Relaxed surfaces of Sc8CoZn2 (C2/m)

Miller indices refer to the conventional cell with roughly a = 15.9 Å, b = 4.8 Å, c = 6.2 Å, beta = 108.5°. A slab's termination, or an adsorbate's site, needn't be the most stable one. Unless it was free, the lattice is the bulk crystal's, which may come from another functional.

A (40-1) slab (6 Co, 48 Sc and 12 Zn atoms), relaxed in r2SCAN with the first 26 atoms held:
66
Lattice="4.801 0 0 0 24.8547 0 0 0 26.2749" pbc="T T F"
Sc 0 6.527 11.186
Sc 2.4 18.954 11.186
Sc 2.4 1.866 11.269
Sc 0 14.294 11.269
Sc 0 9.938 11.881
Sc 2.4 22.366 11.881
Sc 0 0.019 11.98
Sc 2.4 12.446 11.98
Sc 2.4 8.091 12.592
Sc 0 20.518 12.592
Sc 0 3.43 12.676
Sc 2.4 15.857 12.676
Sc 2.4 5.127 13.555
Sc 0 17.555 13.555
Co 2.4 2.496 13.841
Zn 2.4 10.496 13.795
Co 0 14.923 13.841
Zn 0 22.923 13.795
Zn 0 6.923 13.886
Zn 2.4 19.35 13.886
Sc 0 12.291 14.126
Sc 2.4 24.718 14.126
Sc 0 1.561 15.005
Sc 2.4 13.989 15.005
Sc 0 9.328 15.089
Sc 2.4 21.755 15.089
Sc 2.4 6.864 7.594
Sc 0 19.291 7.594
Sc 2.4 2.907 8.005
Sc 0 15.334 8.005
Sc 0 5.139 8.251
Sc 2.4 17.566 8.251
Sc 0 0.798 8.939
Sc 0 8.387 8.891
Sc 2.4 13.225 8.939
Sc 2.4 20.815 8.891
Sc 2.4 10.078 9.867
Zn 0 11.822 9.855
Sc 0 22.505 9.867
Zn 2.4 24.249 9.855
Zn 0 3.19 9.994
Co 2.4 7.509 10.015
Zn 2.4 15.618 9.994
Co 0 19.937 10.015
Sc 2.4 4.888 10.306
Sc 0 17.315 10.306
Sc 0 4.837 15.786
Sc 2.4 7.542 15.825
Sc 2.4 17.264 15.786
Sc 0 19.97 15.825
Sc 2.4 11.009 16.409
Sc 0 23.436 16.409
Sc 2.4 2.721 16.484
Sc 0 15.148 16.484
Zn 2.4 5.496 17.425
Zn 0 17.923 17.425
Co 0 9.675 17.51
Co 2.4 22.103 17.51
Zn 0 1.236 17.612
Zn 2.4 13.664 17.612
Sc 0 7.212 17.809
Sc 2.4 19.639 17.809
Sc 0 12.062 17.95
Sc 2.4 24.489 17.95
Sc 2.4 9.251 18.682
Sc 0 21.678 18.682

A (510) slab (8 Co, 64 Sc and 16 Zn atoms), relaxed in r2SCAN with the first 38 atoms held:
88
Lattice="6.2648 0 0 0.9067 28.3875 0 0 0 25.151" pbc="T T F"
Sc 5.037 7.915 10.995
Zn 0.802 13.624 11.045
Sc 2.358 22.109 10.995
Zn 4.388 27.818 11.045
Sc 5.846 10.87 11.178
Sc 3.167 25.063 11.178
Sc 2.757 2.451 11.333
Sc 4.415 13.757 11.255
Sc 6.342 16.645 11.333
Sc 1.736 27.951 11.255
Sc 1.325 5.339 11.41
Sc 4.911 19.532 11.41
Zn 0.104 2.584 11.544
Zn 3.69 16.778 11.544
Sc 2.135 8.293 11.593
Sc 5.721 22.487 11.593
Sc 2.517 11.427 12.06
Sc 6.103 25.62 12.06
Co 3.586 6.074 12.575
Co 0.907 20.268 12.575
Sc 4.654 0.722 13.09
Sc 1.975 14.916 13.09
Sc 5.037 3.856 13.558
Zn 0.802 9.564 13.607
Sc 2.358 18.049 13.558
Zn 4.388 23.758 13.607
Sc 5.846 6.81 13.741
Sc 3.167 21.004 13.741
Sc 4.415 9.697 13.818
Sc 1.736 23.891 13.818
Sc 6.342 12.585 13.896
Sc 3.663 26.779 13.896
Sc 1.325 1.279 13.973
Sc 4.911 15.473 13.973
Zn 3.69 12.718 14.106
Zn 1.011 26.912 14.106
Sc 2.135 4.233 14.156
Sc 5.721 18.427 14.156
Sc 4.564 8.871 8.064
Sc 1.967 23.059 8.145
Co 0.981 28.15 8.05
Sc 2.166 0.85 8.548
Sc 5.276 11.864 8.527
Sc 2.412 26.162 8.484
Sc 0.649 3.835 8.639
Sc 5.549 15.102 8.64
Sc 4.197 18.055 8.648
Zn 3.379 3.473 8.673
Zn 0.648 17.625 8.692
Sc 2.806 6.409 8.823
Sc 1.329 9.362 8.817
Sc 6.443 20.564 8.799
Sc 5.012 23.468 8.777
Zn 6.31 6.648 8.98
Zn 3.688 20.861 9.005
Sc 2.223 12.314 9.095
Sc 5.729 26.521 9.07
Sc 2.402 15.55 9.502
Sc 5.141 1.337 9.564
Co 3.584 10.195 9.991
Co 0.9 24.351 10.033
Sc 4.658 4.787 10.62
Sc 1.982 18.98 10.629
Sc 2.51 7.362 14.522
Sc 6.099 21.555 14.53
Co 3.593 1.994 15.118
Co 0.909 16.147 15.16
Sc 2.09 10.793 15.649
Sc 5.618 25.008 15.586
Zn 0.805 5.482 16.146
Sc 2.27 14.028 16.056
Sc 5.933 28.21 16.081
Zn 4.449 19.694 16.172
Sc 3.164 16.98 16.333
Sc 1.688 19.934 16.326
Sc 5.746 2.875 16.376
Sc 4.315 5.779 16.351
Sc 0.296 8.287 16.503
Zn 3.844 8.717 16.46
Sc 5.208 11.24 16.511
Sc 3.845 22.509 16.512
Zn 1.113 22.869 16.478
Sc 5.482 14.479 16.624
Sc 2.327 25.491 16.604
Sc 2.078 0.18 16.667
Sc 2.526 3.285 17.007
Sc 6.194 17.472 17.087
Co 4.416 26.581 17.1

A (011) slab (6 Co, 48 Sc and 12 Zn atoms), relaxed in r2SCAN:
66
Lattice="7.8929 0 0 3.64 15.4997 0 0 0 27.4817" pbc="T T F"
Sc 7.173 13.739 7.651
Sc 10.702 14.909 7.989
Sc 7.16 2.637 8.581
Zn 4.516 12.759 8.686
Sc 4.226 1.43 8.874
Sc 9.63 12.221 9.178
Sc 7.816 5.528 9.343
Co 8.57 14.545 9.392
Zn 1.299 1.577 9.892
Sc 3.805 6.42 9.916
Sc 6.636 11.578 9.955
Zn 5.087 3.94 10.056
Sc 3.634 9.923 10.349
Sc 6.08 14.703 10.308
Sc 8.536 8.773 10.491
Sc 6.764 0.239 10.793
Sc 2.231 3.918 10.819
Co 9.311 6.412 11.062
Sc 3.934 12.832 11.384
Sc 7.186 3.386 11.659
Zn 5.774 9.192 11.702
Zn 9.394 11.055 11.928
Sc 8.435 13.649 11.917
Sc 4.15 1.556 12.018
Sc 6.658 6.66 11.99
Sc 3.166 7.656 12.54
Sc 1.2 0.875 12.73
Sc 4.489 4.691 12.924
Sc 6.539 11.397 13.008
Co 5.755 13.903 12.956
Sc 8.99 5.522 13.482
Zn 6.225 1.063 13.653
Sc 8.484 8.92 13.736
Sc 3.567 10.725 13.747
Zn 2.186 3.081 13.83
Sc 10.955 14.121 14.002
Co 6.296 5.74 14.528
Sc 5.511 8.246 14.474
Sc 7.561 14.954 14.559
Sc 7.211 3.268 14.752
Sc 8.885 11.988 14.943
Sc 4.261 2.589 15.465
Sc 5.395 12.983 15.494
Sc 3.617 5.995 15.566
Zn 2.657 8.589 15.554
Sc 1.225 0.758 15.824
Zn 6.277 10.45 15.78
Sc 8.116 6.813 16.099
Co 10.633 13.231 16.422
Sc 6.18 0.227 16.664
Sc 1.647 3.906 16.69
Sc 3.516 10.87 16.992
Sc 8.417 9.721 17.134
Sc 5.972 4.94 17.176
Zn 3.324 0.204 17.427
Sc 5.415 8.066 17.527
Zn 7.112 2.567 17.591
Sc 8.247 13.224 17.568
Co 3.481 5.098 18.091
Sc 4.234 14.116 18.14
Sc 2.421 7.423 18.304
Sc 4.185 2.714 18.609
Zn 7.535 6.885 18.797
Sc 1.251 1.508 18.902
Sc 1.349 4.735 19.495
Sc 4.878 5.905 19.832
